Relaxed structures from a DFT study of interstitial H at the (103)[010] symmetric tilt grain boundary in C11b MoSi2

They can include metastable forms and reference structures, such as a clean host or a free molecule. Learned potentials proposed many of the starting structures, and made any amorphous part.

A periodic cell (HMo60Si120), relaxed in r2SCAN with the first 15 atoms held:
181
Lattice="8.0044 6.1925 0 -8.0044 6.1925 0 0 0 24.2458" pbc="T T T"
Si -2.401 2.335 0
Si 0.8 2.334 0
Mo -4.002 4.344 0
Mo -0.8 4.344 0
Mo 2.401 4.343 0
Mo 5.603 4.344 0
Si -5.603 6.363 0
Si -2.401 6.364 0
Si 0.8 6.364 0
Si 4.002 6.364 0
Si 7.204 6.364 0
Si -4.002 8.527 0
Si -0.8 8.527 0
Si 2.401 8.527 0
Mo 0.8 10.536 0
Mo -0.747 1.863 2.021
Si -2.373 3.918 2.018
Si 0.829 3.918 2.018
Si 4.03 3.918 2.017
Si -7.173 5.999 2.016
Si -3.971 5.999 2.017
Si -0.77 5.999 2.016
Si 2.432 5.999 2.016
Si 5.634 5.999 2.016
Mo -5.55 8.055 2.022
Mo -2.348 8.055 2.021
Mo 0.854 8.055 2.021
Mo 4.056 8.055 2.022
Si -0.772 10.111 2.017
Si 2.43 10.111 2.018
Si 0.836 1.44 4.025
Si -0.764 3.525 4.05
Si 2.437 3.525 4.048
Mo -5.567 5.582 4.037
Mo -2.366 5.582 4.037
Mo 0.835 5.582 4.036
Mo 4.037 5.582 4.037
Si -3.967 7.631 4.025
Si -0.767 7.632 4.024
Si 2.436 7.632 4.025
Si 5.638 7.633 4.025
Si -2.365 9.717 4.048
Si 0.837 9.718 4.049
Mo -0.765 11.775 4.036
Si -3.966 3.525 4.051
Si -3.964 5.153 6.041
Si -0.763 5.153 6.04
Si 2.437 5.154 6.037
Si 5.644 5.154 6.035
Si 0.84 11.347 6.039
Si -0.758 1.047 6.066
Mo -2.364 3.099 6.059
Mo 0.838 3.099 6.058
Si -5.564 7.237 6.07
Si -2.362 7.236 6.07
Si 0.835 7.239 6.066
Si 4.041 7.239 6.066
Mo -3.966 9.292 6.056
Mo -0.762 9.291 6.055
Mo 2.438 9.29 6.059
Si -0.758 2.675 8.059
Si 2.441 2.67 8.059
Si -5.567 4.759 8.087
Si -2.362 4.759 8.088
Si 0.835 4.758 8.084
Si 4.043 4.754 8.062
Mo -7.164 6.81 8.081
Mo -3.964 6.808 8.084
Mo -0.76 6.805 8.082
Mo 2.438 6.807 8.079
Mo 5.643 6.811 8.078
Si -2.36 8.862 8.054
Si 0.836 8.866 8.059
Si 4.041 8.874 8.059
Si -0.757 10.951 8.078
Si 4.036 6.509 10.033
Si -2.343 2.298 10.1
Si 0.834 2.275 10.104
Mo -3.936 4.334 10.099
Mo -0.727 4.335 10.1
Mo 2.482 4.337 10.102
Si -5.57 6.387 10.1
Si -2.363 6.387 10.101
Si 0.835 6.393 10.101
Si 7.243 6.393 10.097
Si -3.961 8.451 10.097
Si -0.766 8.468 10.1
Si 2.413 8.488 10.101
Mo -2.322 10.524 10.071
Mo 0.862 10.528 10.098
H 4.096 4.88 10.864
Mo -0.796 1.85 12.124
Si -2.405 3.859 12.129
Si 0.796 3.863 12.135
Si -7.209 6.009 12.126
Si -4.002 6.012 12.125
Si -0.799 6.015 12.127
Si 2.382 6.032 12.146
Si 5.631 6.034 12.142
Mo -5.607 8.039 12.124
Mo -2.403 8.044 12.122
Mo 0.797 8.042 12.124
Mo 4.004 8.031 12.114
Si -0.807 10.054 12.121
Si 2.402 10.051 12.127
Si 3.962 3.783 12.238
Si -2.434 2.273 14.148
Mo -4.064 4.325 14.149
Mo 5.535 4.332 14.149
Si -5.642 6.379 14.149
Si -2.434 6.382 14.147
Si -0.833 8.468 14.148
Si 2.366 8.466 14.148
Si 0.762 2.273 14.154
Mo -0.865 4.329 14.152
Mo 2.33 4.327 14.167
Si 0.761 6.386 14.155
Si 3.965 6.383 14.153
Si 7.175 6.387 14.154
Si -4.037 8.443 14.184
Mo 0.738 10.52 14.151
Mo 0.763 0.609 16.167
Si -0.84 2.667 16.186
Si 2.358 2.668 16.192
Si -5.64 4.75 16.16
Si -2.439 4.751 16.16
Si 0.756 4.754 16.169
Si 3.964 4.753 16.167
Mo -4.041 6.8 16.167
Mo -0.84 6.804 16.167
Mo 2.362 6.802 16.167
Mo 5.566 6.801 16.165
Si -2.436 8.861 16.19
Si 0.763 8.859 16.184
Si 3.964 8.858 16.183
Si -0.834 10.945 16.163
Si -0.839 1.04 18.176
Mo -2.438 3.094 18.188
Mo 0.763 3.094 18.191
Mo 3.966 3.094 18.19
Si -4.04 5.148 18.206
Si -0.84 5.15 18.207
Si 2.363 5.15 18.207
Si 5.566 5.15 18.206
Si -5.641 7.232 18.177
Si -2.439 7.232 18.177
Si 0.762 7.233 18.176
Si 3.964 7.232 18.175
Mo -0.836 9.287 18.188
Mo 2.365 9.286 18.188
Si 0.764 11.341 18.206
Si 0.766 1.437 20.221
Si -4.038 3.521 20.196
Si -0.837 3.521 20.196
Si 2.365 3.522 20.197
Mo -5.638 5.579 20.21
Mo -2.436 5.579 20.21
Mo 0.765 5.579 20.21
Mo 3.968 5.579 20.21
Mo 7.17 5.579 20.21
Si -4.037 7.629 20.221
Si -0.835 7.629 20.22
Si 2.367 7.629 20.22
Si 5.569 7.629 20.22
Si -2.436 9.714 20.196
Si 0.766 9.714 20.196
Mo -0.855 1.861 22.226
Mo 2.348 1.861 22.226
Si -2.43 3.916 22.227
Si 0.772 3.916 22.227
Si 3.974 3.916 22.227
Si -7.235 5.997 22.228
Si -4.033 5.997 22.229
Si -0.831 5.997 22.229
Si 2.371 5.997 22.228
Si 5.573 5.997 22.228
Mo -2.455 8.053 22.225
Mo 0.747 8.053 22.225
Mo 3.948 8.053 22.226
Si -0.829 10.109 22.227
Si 2.373 10.109 22.227

A periodic cell (HMo60Si120), relaxed in r2SCAN with the first 15 atoms held:
181
Lattice="8.0044 6.1925 0 -8.0044 6.1925 0 0 0 24.2458" pbc="T T T"
Si -2.401 2.335 0
Si 0.8 2.334 0
Mo -4.002 4.344 0
Mo -0.8 4.344 0
Mo 2.401 4.343 0
Mo 5.603 4.344 0
Si -5.603 6.363 0
Si -2.401 6.364 0
Si 0.8 6.364 0
Si 4.002 6.364 0
Si 7.204 6.364 0
Si -4.002 8.527 0
Si -0.8 8.527 0
Si 2.401 8.527 0
Mo 0.8 10.536 0
Mo -0.792 1.861 2.02
Si -2.397 3.916 2.018
Si 0.805 3.917 2.017
Si 4.007 3.917 2.017
Si -7.198 5.996 2.016
Si -3.997 5.997 2.016
Si -0.796 5.997 2.016
Si 2.407 5.997 2.016
Si 5.609 5.997 2.016
Mo -5.595 8.053 2.019
Mo -2.393 8.054 2.021
Mo 0.809 8.053 2.021
Mo 4.01 8.053 2.021
Si -0.796 10.109 2.018
Si 2.406 10.108 2.018
Si 0.807 1.436 4.023
Si -0.795 3.521 4.048
Si 2.407 3.521 4.048
Mo -5.597 5.577 4.037
Mo -2.396 5.578 4.035
Mo 0.805 5.579 4.036
Mo 4.009 5.579 4.035
Mo 7.211 5.579 4.035
Si -3.998 7.628 4.023
Si -0.795 7.628 4.025
Si 2.407 7.629 4.025
Si 5.609 7.628 4.025
Si -2.394 9.714 4.048
Si -3.996 3.521 4.05
Si 0.806 9.714 4.05
Si -3.997 5.147 6.041
Si -0.796 5.149 6.036
Si 2.408 5.15 6.035
Si 5.611 5.149 6.036
Si 0.807 11.339 6.041
Si -0.786 1.042 6.063
Mo -2.393 3.094 6.059
Mo 0.806 3.094 6.054
Si -5.596 7.229 6.069
Si -2.401 7.234 6.064
Si 0.805 7.233 6.068
Si 4.011 7.233 6.067
Mo -3.995 9.287 6.054
Mo -0.796 9.286 6.059
Mo 2.408 9.283 6.061
Si -0.788 2.667 8.059
Si 2.408 2.656 8.051
Si 0.806 4.75 8.075
Si 4.01 4.75 8.075
Si -5.597 4.751 8.089
Si -2.396 4.754 8.084
Mo -7.2 6.796 8.08
Mo -3.994 6.797 8.08
Mo -0.802 6.806 8.073
Mo 2.408 6.8 8.079
Mo 5.619 6.806 8.072
Si -2.4 8.859 8.059
Si 0.808 8.862 8.062
Si 4.008 8.862 8.062
Si -0.793 10.946 8.084
Mo 2.413 4.287 10.04
Si 4.091 6.432 10.049
Si -2.375 2.293 10.099
Si 0.81 2.264 10.097
Mo -3.986 4.324 10.099
Mo -0.77 4.336 10.102
Mo 5.595 4.335 10.104
Si -5.598 6.38 10.1
Si -2.398 6.382 10.104
Si 0.732 6.426 10.055
Si 7.213 6.382 10.104
Si -4.001 8.455 10.097
Si -0.813 8.482 10.1
Si 2.408 8.46 10.104
Mo 0.807 10.516 10.1
H 2.457 5.851 10.799
Mo -0.801 1.849 12.123
Si 0.794 3.848 12.122
Si 4.01 3.846 12.123
Si -2.396 3.867 12.129
Si -7.205 6.013 12.125
Si -4.001 6.013 12.125
Si -0.789 6.011 12.131
Si 5.589 6.011 12.132
Mo -5.603 8.038 12.123
Mo -2.401 8.041 12.123
Mo 0.793 8.045 12.128
Mo 4.01 8.046 12.128
Si -0.808 10.061 12.13
Si 2.401 10.056 12.126
Si 2.393 6.133 12.372
Si 0.792 2.276 14.144
Mo 2.392 4.344 14.128
Si -5.609 6.388 14.146
Si -2.414 6.388 14.149
Si 7.204 6.389 14.149
Si -4.005 8.468 14.145
Si -2.4 2.284 14.151
Mo -4.014 4.33 14.152
Mo -0.815 4.333 14.16
Mo 5.597 4.332 14.161
Si 0.736 6.403 14.198
Si 4.053 6.402 14.195
Si -0.814 8.477 14.151
Si 2.395 8.481 14.162
Mo 0.789 10.522 14.152
Mo 0.795 0.617 16.165
Si -0.806 2.672 16.186
Si 2.395 2.668 16.185
Si -5.61 4.758 16.16
Si -2.409 4.756 16.163
Si 0.794 4.754 16.167
Si 3.997 4.755 16.167
Mo -4.01 6.809 16.165
Mo -0.811 6.809 16.175
Mo 2.395 6.806 16.172
Mo 5.602 6.809 16.174
Si -2.409 8.865 16.187
Si 0.792 8.868 16.19
Si 3.998 8.868 16.19
Si -0.806 10.949 16.163
Si -0.802 1.046 18.181
Mo -2.406 3.099 18.191
Mo 0.796 3.099 18.188
Mo 3.995 3.099 18.188
Si -4.009 5.154 18.206
Si -0.808 5.154 18.209
Si 2.395 5.155 18.209
Si 5.599 5.154 18.209
Si -5.609 7.236 18.177
Si -2.412 7.239 18.181
Si 0.794 7.237 18.18
Si 3.996 7.237 18.18
Mo -0.807 9.291 18.191
Mo 2.396 9.291 18.189
Si 0.795 11.346 18.206
Si 0.796 1.44 20.222
Si -4.008 3.525 20.197
Si -0.806 3.525 20.197
Si 2.395 3.525 20.198
Mo -5.608 5.582 20.209
Mo -2.407 5.582 20.211
Mo 0.795 5.582 20.211
Mo 3.997 5.582 20.211
Mo 7.2 5.582 20.211
Si -4.009 7.632 20.222
Si -0.806 7.632 20.221
Si 2.396 7.633 20.222
Si 5.598 7.632 20.221
Si -2.408 9.717 20.197
Si 0.794 9.717 20.197
Mo -0.809 1.863 22.226
Mo 2.392 1.863 22.225
Si -2.406 3.918 22.228
Si 0.796 3.919 22.229
Si 3.998 3.919 22.229
Si -7.209 5.999 22.23
Si -4.008 5.999 22.23
Si -0.806 5.999 22.23
Si 2.396 5.999 22.23
Si 5.598 5.999 22.23
Mo -2.411 8.055 22.226
Mo 0.791 8.056 22.226
Mo 3.993 8.056 22.226
Si -0.805 10.111 22.228
Si 2.397 10.111 22.228

A periodic cell (HMo60Si120), relaxed in r2SCAN with the first 15 atoms held:
181
Lattice="8.0044 6.1925 0 -8.0044 6.1925 0 0 0 24.2458" pbc="T T T"
Si -2.401 2.335 0
Si 0.8 2.334 0
Mo -4.002 4.344 0
Mo -0.8 4.344 0
Mo 2.401 4.343 0
Mo 5.603 4.344 0
Si -5.603 6.363 0
Si -2.401 6.364 0
Si 0.8 6.364 0
Si 4.002 6.364 0
Si 7.204 6.364 0
Si -4.002 8.527 0
Si -0.8 8.527 0
Si 2.401 8.527 0
Mo 0.8 10.536 0
Mo -0.767 1.863 2.023
Si -2.385 3.919 2.017
Si 0.818 3.918 2.017
Si 4.02 3.918 2.017
Si -7.185 5.999 2.016
Si -3.983 5.999 2.016
Si -0.782 5.999 2.017
Si 2.42 5.999 2.016
Si 5.622 5.999 2.015
Mo -5.57 8.055 2.023
Mo -2.368 8.055 2.023
Mo 0.834 8.055 2.023
Mo 4.036 8.055 2.023
Si -0.783 10.11 2.017
Si 2.417 10.111 2.017
Si 0.823 1.439 4.023
Si -3.985 3.527 4.047
Si -0.779 3.526 4.048
Si 2.427 3.527 4.047
Mo -5.583 5.582 4.038
Mo -2.381 5.58 4.04
Mo 0.822 5.58 4.04
Mo 4.024 5.582 4.038
Si -3.982 7.631 4.026
Si -0.78 7.631 4.027
Si 2.421 7.631 4.026
Si 5.62 7.632 4.023
Mo -0.78 11.774 4.039
Si -2.38 9.716 4.051
Si 0.822 9.716 4.051
Si 5.624 5.148 6.04
Si -3.984 5.154 6.04
Si -0.779 5.161 6.039
Si 2.426 5.154 6.04
Si 0.823 11.341 6.04
Si -0.778 1.043 6.051
Mo -2.382 3.098 6.061
Mo 0.822 3.098 6.061
Si -5.579 7.236 6.07
Si -2.381 7.237 6.073
Si 0.824 7.237 6.073
Si 4.022 7.236 6.07
Mo -3.983 9.289 6.061
Mo -0.78 9.288 6.062
Mo 2.423 9.289 6.061
Si -0.779 2.802 8.01
Si 2.425 2.672 8.067
Si -5.583 4.75 8.092
Si 4.024 4.75 8.092
Si -2.405 4.774 8.093
Si 0.846 4.774 8.092
Mo -7.178 6.802 8.079
Mo -3.986 6.805 8.085
Mo -0.779 6.804 8.085
Mo 2.428 6.806 8.085
Mo 5.62 6.802 8.08
Si -2.383 8.857 8.067
Si 0.824 8.857 8.067
Si 4.021 8.865 8.067
Si -0.779 10.924 8.087
H -0.779 1.173 8.787
Si -2.408 2.283 10.12
Si 0.845 2.284 10.119
Mo -3.97 4.329 10.104
Mo -0.765 4.323 10.089
Mo 2.44 4.328 10.103
Si -5.582 6.384 10.109
Si -2.381 6.385 10.108
Si 0.818 6.385 10.108
Si 4.019 6.384 10.109
Si -3.985 8.461 10.109
Si -0.782 8.461 10.107
Si 2.421 8.461 10.109
Mo -2.365 10.52 10.098
Mo 0.836 10.521 10.098
Si 7.223 6.289 10.24
Mo -0.799 1.837 12.12
Si -2.402 3.858 12.13
Si 0.8 3.858 12.13
Si 4.003 3.856 12.13
Si -4 6.013 12.131
Si -0.799 6.015 12.126
Si 2.401 6.013 12.13
Mo -5.601 8.038 12.128
Mo -2.401 8.039 12.124
Mo 0.801 8.039 12.124
Mo 4.001 8.037 12.128
Si -0.8 10.045 12.135
Si 2.4 10.049 12.131
Si -7.178 6.011 12.154
Si 5.581 6.013 12.152
Si -2.419 2.273 14.15
Si 0.783 2.273 14.15
Mo -0.834 4.327 14.143
Si -2.42 6.385 14.149
Si 0.783 6.386 14.149
Mo -4.034 4.328 14.153
Mo 2.367 4.328 14.152
Mo 5.567 4.329 14.15
Si -5.613 6.387 14.16
Si 3.976 6.387 14.159
Si 7.186 6.384 14.154
Si -4.018 8.467 14.151
Si -0.818 8.464 14.15
Si 2.382 8.467 14.151
Mo 0.769 10.521 14.151
Mo 0.78 0.61 16.166
Si -0.821 2.668 16.183
Si 2.381 2.668 16.184
Si -5.622 4.752 16.162
Si -2.421 4.752 16.159
Si 0.781 4.753 16.159
Si 3.982 4.752 16.161
Mo -4.021 6.803 16.167
Mo -0.821 6.802 16.164
Mo 2.38 6.803 16.167
Mo 5.583 6.803 16.166
Si -2.421 8.86 16.184
Si 0.78 8.86 16.184
Si 3.982 8.86 16.184
Si -0.82 10.945 16.161
Si -0.821 1.04 18.175
Mo -2.421 3.095 18.187
Mo 0.78 3.095 18.187
Mo 3.982 3.095 18.188
Si -4.022 5.15 18.204
Si -0.821 5.149 18.204
Si 2.38 5.15 18.204
Si 5.582 5.15 18.204
Si -5.624 7.233 18.175
Si -2.422 7.233 18.175
Si 0.779 7.233 18.175
Si 3.981 7.233 18.175
Mo -0.82 9.287 18.188
Mo 2.381 9.287 18.188
Si 0.78 11.342 18.204
Si 0.781 1.437 20.219
Si -4.023 3.522 20.194
Si -0.821 3.522 20.194
Si 2.381 3.522 20.195
Mo -5.623 5.579 20.209
Mo -2.421 5.579 20.209
Mo 0.78 5.579 20.209
Mo 3.982 5.579 20.209
Mo 7.184 5.579 20.209
Si -4.022 7.629 20.219
Si -0.82 7.629 20.219
Si 2.382 7.629 20.219
Si 5.583 7.629 20.219
Si -2.422 9.714 20.195
Si 0.78 9.714 20.195
Mo -0.834 1.861 22.226
Mo 2.368 1.861 22.226
Si -2.418 3.916 22.226
Si 0.783 3.916 22.226
Si 3.985 3.916 22.226
Si -7.222 5.997 22.227
Si -4.021 5.997 22.228
Si -0.819 5.997 22.228
Si 2.383 5.997 22.228
Si 5.585 5.997 22.227
Mo -2.435 8.053 22.226
Mo 0.767 8.053 22.225
Mo 3.968 8.053 22.225
Si -0.817 10.109 22.226
Si 2.384 10.109 22.226

A periodic cell (HMo60Si120), relaxed in r2SCAN with the first 15 atoms held:
181
Lattice="8.0044 6.1925 0 -8.0044 6.1925 0 0 0 24.2458" pbc="T T T"
Si -2.401 2.335 0
Si 0.8 2.334 0
Mo -4.002 4.344 0
Mo -0.8 4.344 0
Mo 2.401 4.343 0
Mo 5.603 4.344 0
Si -5.603 6.363 0
Si -2.401 6.364 0
Si 0.8 6.364 0
Si 4.002 6.364 0
Si 7.204 6.364 0
Si -4.002 8.527 0
Si -0.8 8.527 0
Si 2.401 8.527 0
Mo 0.8 10.536 0
Mo -0.75 1.861 2.021
Si -2.375 3.916 2.019
Si 0.827 3.916 2.019
Si 4.028 3.916 2.019
Si -7.176 5.997 2.018
Si -3.974 5.997 2.017
Si -0.772 5.997 2.018
Si 2.429 5.996 2.017
Si 5.631 5.997 2.017
Mo -5.553 8.053 2.02
Mo -2.351 8.053 2.02
Mo 0.85 8.053 2.021
Mo 4.052 8.053 2.02
Si -0.774 10.108 2.019
Si 2.427 10.108 2.019
Si 0.831 1.436 4.026
Si -3.97 3.521 4.05
Si -0.768 3.521 4.05
Mo -5.572 5.578 4.036
Mo -2.37 5.578 4.036
Mo 0.831 5.578 4.036
Mo 4.033 5.578 4.037
Si -3.972 7.629 4.026
Si -0.77 7.629 4.026
Si 2.432 7.628 4.026
Si 5.633 7.628 4.026
Si 0.832 9.714 4.05
Mo -0.77 11.771 4.037
Si 2.433 3.521 4.051
Si -2.37 9.714 4.051
Si -3.97 5.148 6.039
Si -0.767 5.149 6.04
Si 2.434 5.148 6.041
Si 5.636 5.148 6.041
Si 0.833 11.341 6.04
Si -0.767 1.039 6.07
Mo -2.369 3.093 6.057
Mo 0.831 3.094 6.058
Si -5.57 7.232 6.07
Si -2.368 7.232 6.07
Si 0.834 7.232 6.07
Si 4.035 7.231 6.07
Mo -3.971 9.287 6.058
Mo -0.769 9.286 6.058
Mo 2.432 9.286 6.056
Si -0.769 2.666 8.06
Si 2.433 2.668 8.06
Si -5.573 4.751 8.081
Si -2.367 4.751 8.08
Si 0.832 4.753 8.085
Si 4.034 4.752 8.085
Mo -7.171 6.802 8.081
Mo -3.97 6.802 8.079
Mo -0.768 6.802 8.08
Mo 2.433 6.8 8.081
Mo 5.636 6.8 8.081
Si -2.368 8.86 8.059
Si 0.834 8.859 8.06
Si 4.034 8.855 8.056
Si -0.768 10.945 8.084
Si -2.372 2.27 10.095
Si 0.826 2.275 10.092
Mo -3.949 4.321 10.075
Mo -0.749 4.328 10.099
Mo 2.455 4.328 10.096
Si -5.574 6.386 10.089
Si -2.37 6.386 10.088
Si 0.829 6.384 10.097
Si 4.032 6.386 10.097
Si 7.234 6.384 10.097
Si -3.971 8.475 10.086
Si -0.767 8.467 10.09
Si 2.43 8.463 10.095
Mo -2.346 10.52 10.095
Mo 0.856 10.52 10.097
Mo -0.793 1.844 12.122
Si -2.383 3.844 12.116
Si 0.8 3.861 12.123
Si 4.007 3.889 12.109
Si -4 5.893 12.072
Si -7.202 6.008 12.121
Si -0.799 6.008 12.122
Si 2.4 6.017 12.12
Si 5.607 6.017 12.118
Mo -5.601 8.037 12.126
Mo -2.399 8.036 12.12
Mo 0.796 8.037 12.123
Mo 4.004 8.04 12.122
Si 2.385 10.037 12.119
Si -0.797 10.053 12.12
H -4.001 7.525 12.865
Si -2.428 2.276 14.144
Si 0.769 2.276 14.149
Mo -4.053 4.338 14.134
Mo 2.348 4.33 14.149
Mo 5.549 4.329 14.147
Si 0.77 6.392 14.148
Si 3.974 6.392 14.145
Si 7.177 6.39 14.146
Si -0.827 8.468 14.147
Si 2.375 8.469 14.144
Mo -0.846 4.329 14.155
Si -5.662 6.375 14.162
Si -2.4 6.376 14.162
Mo 0.743 10.522 14.153
Si -4.047 8.562 14.284
Mo 0.768 0.614 16.167
Si -0.835 2.671 16.184
Si 2.341 2.676 16.209
Si -5.632 4.755 16.16
Si -2.433 4.755 16.161
Si 0.768 4.759 16.161
Si 3.972 4.764 16.167
Mo -4.034 6.813 16.162
Mo -0.83 6.807 16.168
Mo 2.37 6.806 16.163
Mo 5.572 6.806 16.162
Si -2.407 8.867 16.204
Si 0.772 8.863 16.183
Si 3.971 8.862 16.181
Si -0.829 10.95 16.16
Si -0.835 1.044 18.177
Mo -2.433 3.098 18.186
Mo 0.767 3.099 18.191
Mo 3.971 3.098 18.188
Si -4.034 5.152 18.205
Si -0.832 5.153 18.206
Si 2.368 5.155 18.207
Si 5.572 5.154 18.207
Si -5.634 7.234 18.179
Si -2.435 7.234 18.178
Si 0.77 7.237 18.177
Si 3.97 7.237 18.175
Mo -0.829 9.291 18.19
Mo 2.372 9.29 18.185
Si 0.768 11.345 18.206
Si 0.77 1.44 20.221
Si -4.034 3.525 20.195
Si -0.834 3.525 20.198
Si 2.37 3.525 20.197
Mo -5.633 5.582 20.208
Mo -2.432 5.582 20.208
Mo 0.77 5.582 20.209
Mo 3.972 5.582 20.208
Mo 7.174 5.582 20.209
Si -4.032 7.633 20.221
Si -0.83 7.632 20.221
Si 2.372 7.632 20.22
Si 5.573 7.632 20.22
Si -2.433 9.717 20.197
Si 0.772 9.718 20.197
Mo -0.851 1.863 22.225
Mo 2.351 1.862 22.224
Si -2.428 3.918 22.229
Si 0.774 3.918 22.228
Si 3.977 3.919 22.228
Si -7.232 5.999 22.229
Si -4.03 5.999 22.229
Si -0.828 5.999 22.229
Si 2.374 5.999 22.229
Si 5.575 5.999 22.229
Mo -2.452 8.055 22.224
Mo 0.75 8.055 22.225
Mo 3.952 8.055 22.224
Si -0.826 10.111 22.228
Si 2.376 10.111 22.228

A periodic cell (HMo60Si120), relaxed in r2SCAN with the first 15 atoms held:
181
Lattice="8.0044 6.1925 0 -8.0044 6.1925 0 0 0 24.2458" pbc="T T T"
Si -2.401 2.335 0
Si 0.8 2.334 0
Mo -4.002 4.344 0
Mo -0.8 4.344 0
Mo 2.401 4.343 0
Mo 5.603 4.344 0
Si -5.603 6.363 0
Si -2.401 6.364 0
Si 0.8 6.364 0
Si 4.002 6.364 0
Si 7.204 6.364 0
Si -4.002 8.527 0
Si -0.8 8.527 0
Si 2.401 8.527 0
Mo 0.8 10.536 0
Mo -0.801 1.862 2.021
Mo 2.402 1.862 2.019
Si -2.402 3.917 2.018
Si 0.8 3.917 2.017
Si 4.003 3.917 2.017
Si -7.203 5.998 2.016
Si -4.001 5.998 2.016
Si -0.8 5.998 2.016
Si 2.402 5.998 2.016
Si 5.605 5.998 2.016
Mo -2.4 8.054 2.02
Mo 0.801 8.054 2.02
Mo 4.003 8.054 2.02
Si -0.8 10.11 2.018
Si 2.401 10.11 2.018
Si 0.801 1.437 4.024
Si -4.002 3.522 4.049
Si -0.8 3.522 4.048
Si 2.403 3.522 4.048
Mo -5.602 5.58 4.036
Mo -2.401 5.58 4.036
Mo 0.8 5.58 4.036
Mo 4.004 5.58 4.036
Mo 7.205 5.58 4.036
Si -4.001 7.63 4.024
Si -0.799 7.63 4.025
Si 2.402 7.63 4.026
Si 5.604 7.63 4.025
Si -2.399 9.715 4.048
Si 0.802 9.715 4.049
Si -4.002 5.15 6.039
Si -0.801 5.152 6.037
Si 2.402 5.151 6.035
Si 5.607 5.152 6.037
Si 0.803 11.342 6.039
Si -0.799 1.041 6.069
Mo -2.401 3.095 6.059
Mo 0.797 3.095 6.052
Si -5.601 7.233 6.068
Si -2.399 7.234 6.069
Si 0.802 7.235 6.07
Si 4.004 7.234 6.07
Mo -3.997 9.288 6.053
Mo -0.799 9.288 6.059
Mo 2.402 9.288 6.057
Si 2.403 2.664 8.047
Si -0.801 2.67 8.057
Si -5.601 4.752 8.087
Si -2.405 4.756 8.084
Si 0.795 4.756 8.072
Si 4.012 4.756 8.072
Mo -7.203 6.803 8.081
Mo -4 6.803 8.081
Mo -0.802 6.804 8.082
Mo 2.403 6.807 8.076
Mo 5.608 6.804 8.082
Si -2.398 8.863 8.057
Si 0.803 8.861 8.063
Si 4.003 8.861 8.063
Si -0.793 10.949 8.083
Mo 2.405 4.329 10.028
Si -2.402 2.276 10.101
Si 0.783 2.263 10.077
Mo -3.995 4.331 10.096
Mo -0.784 4.333 10.11
Mo 5.595 4.333 10.11
Si -5.601 6.383 10.097
Si -2.399 6.383 10.099
Si 0.806 6.391 10.093
Si 4 6.392 10.093
Si 7.205 6.383 10.099
Si -3.981 8.456 10.078
Si -0.795 8.469 10.101
Si 2.404 8.471 10.1
Mo 0.804 10.523 10.096
H 2.4 3.599 11.63
Mo -0.798 1.852 12.125
Mo 2.401 1.86 12.126
Si -2.408 3.863 12.129
Si -7.207 6.016 12.124
Si -3.999 6.016 12.124
Si -0.806 6.027 12.134
Si 2.401 6.025 12.101
Si 5.609 6.027 12.135
Mo -2.404 8.045 12.125
Mo 0.8 8.04 12.124
Mo 4.003 8.04 12.124
Si -0.794 10.055 12.129
Si 2.401 10.055 12.125
Si 0.674 3.899 12.171
Si 4.127 3.899 12.169
Mo -4.008 4.333 14.149
Mo 2.397 4.331 14.126
Si 2.398 8.469 14.147
Mo 0.797 10.526 14.149
Si -2.41 2.277 14.154
Si 0.788 2.279 14.156
Mo -0.82 4.332 14.179
Si -5.605 6.387 14.152
Si -2.407 6.39 14.153
Si 0.796 6.392 14.154
Si 4.002 6.392 14.154
Si 7.205 6.389 14.153
Si -3.995 8.472 14.155
Si -0.798 8.47 14.154
Mo -2.391 10.525 14.181
Si -0.807 2.671 16.191
Si 2.399 2.674 16.188
Si -5.606 4.756 16.162
Si -2.414 4.758 16.17
Si 0.795 4.757 16.164
Si 4.002 4.757 16.164
Mo -7.203 6.811 16.165
Mo -4.008 6.81 16.164
Mo -0.805 6.806 16.168
Mo 2.399 6.802 16.166
Mo 5.602 6.806 16.168
Si -2.4 8.863 16.191
Si 0.799 8.863 16.185
Si 3.999 8.863 16.185
Si -0.793 10.95 16.17
Si -0.803 1.044 18.178
Mo -2.406 3.098 18.192
Mo 0.799 3.098 18.19
Mo 3.999 3.098 18.19
Si -4.006 5.154 18.208
Si -0.803 5.152 18.207
Si 2.399 5.152 18.206
Si 5.602 5.152 18.207
Si -5.605 7.237 18.178
Si -2.403 7.236 18.178
Si 0.799 7.235 18.176
Si 3.999 7.235 18.176
Mo -0.8 9.29 18.192
Mo 2.399 9.289 18.188
Si 0.801 11.346 18.208
Si 0.799 1.439 20.221
Si -4.005 3.523 20.198
Si -0.803 3.524 20.197
Si 2.4 3.524 20.198
Mo -5.605 5.582 20.21
Mo -2.403 5.582 20.21
Mo 0.799 5.581 20.21
Mo 4.001 5.581 20.21
Mo 7.203 5.582 20.21
Si -4.004 7.632 20.221
Si -0.802 7.631 20.221
Si 2.4 7.631 20.22
Si 5.601 7.631 20.221
Si -2.403 9.716 20.197
Si 0.799 9.716 20.197
Mo -0.802 1.863 22.226
Mo 2.4 1.863 22.226
Si -2.402 3.918 22.228
Si 0.8 3.918 22.228
Si 4.002 3.918 22.228
Si -7.205 5.998 22.23
Si -4.003 5.998 22.23
Si -0.802 5.998 22.229
Si 2.4 5.998 22.229
Si 5.602 5.998 22.229
Mo -2.403 8.055 22.226
Mo 0.799 8.055 22.226
Mo 4 8.055 22.226
Si -0.801 10.111 22.228
Si 2.401 10.111 22.228
